Relaxed structures from a DFT study of the aqueous cleavage of the Si-O bond of SiH3-OSiH3 (a cluster model of hydrogen silsesquioxane) by OH⁻; 3 further explicit waters

They can include metastable forms and fragments. Learned potentials proposed many of the starting structures.

The reactants' complex (13 H, 5 O and 2 Si atoms, charge -1, singlet), relaxed in B3LYP-D4 in a continuum of water:
20
pbc="F F F"
Si 1.938 1.661 0.969
O 1.542 0.139 0.456
Si 1.655 -0.854 -0.862
O -2.282 -0.186 0.219
O -1.271 1.993 -0.798
O -0.671 -0.951 2.137
O -2.013 -2.086 -1.541
H 1.974 2.592 -0.183
H 0.923 2.092 1.955
H 3.275 1.621 1.61
H 0.972 -0.226 -2.018
H 3.082 -1.083 -1.196
H 1.004 -2.135 -0.514
H -3.206 -0.07 0.483
H -1.675 1.145 -0.406
H -0.654 1.685 -1.477
H 0.185 -0.677 1.769
H -1.333 -0.656 1.427
H -1.313 -2.652 -1.184
H -2.132 -1.351 -0.844

The products' complex (13 H, 5 O and 2 Si atoms, charge -1, singlet), relaxed in B3LYP-D4 in a continuum of water:
20
pbc="F F F"
Si 0.956 1.487 1.907
O 0.54 0.819 0.496
Si -1.68 -1.994 0.765
O -1.236 0.032 -2.618
O 1.844 -1.312 -0.469
O -1.605 -0.473 0.141
O 0.729 1.919 -1.891
H -0.154 1.431 2.908
H 2.129 0.809 2.538
H 1.329 2.928 1.765
H -1.129 -3.004 -0.178
H -0.921 -2.083 2.04
H -3.105 -2.324 1.017
H -0.531 0.705 -2.486
H 1.381 -0.511 -0.098
H 1.34 -1.532 -1.266
H -0.741 0.071 0.315
H -1.467 -0.223 -1.699
H 1.612 1.708 -2.229
H 0.71 1.545 -0.959

An intermediate (13 H, 5 O and 2 Si atoms, charge -1, singlet), relaxed in B3LYP-D4 in a continuum of water:
20
pbc="F F F"
Si 2.2 1.881 -1.212
O 1.332 0.963 -0.188
Si 0.752 -0.807 -0.403
O -2.227 -2.432 0.775
O 0.142 -2.528 -0.451
O -2.81 0.285 1.228
O -0.563 1.996 1.406
H 2.217 3.288 -0.731
H 3.612 1.416 -1.323
H 1.632 1.877 -2.593
H 2.039 -1.157 -1.081
H -0.352 -0.321 -1.284
H 0.612 -0.866 1.076
H -2.527 -0.645 1.078
H -1.342 -2.524 0.313
H 0.054 -2.88 -1.35
H -1.987 0.82 1.274
H -2.118 -2.894 1.619
H -0.828 2.854 1.041
H 0.164 1.675 0.805
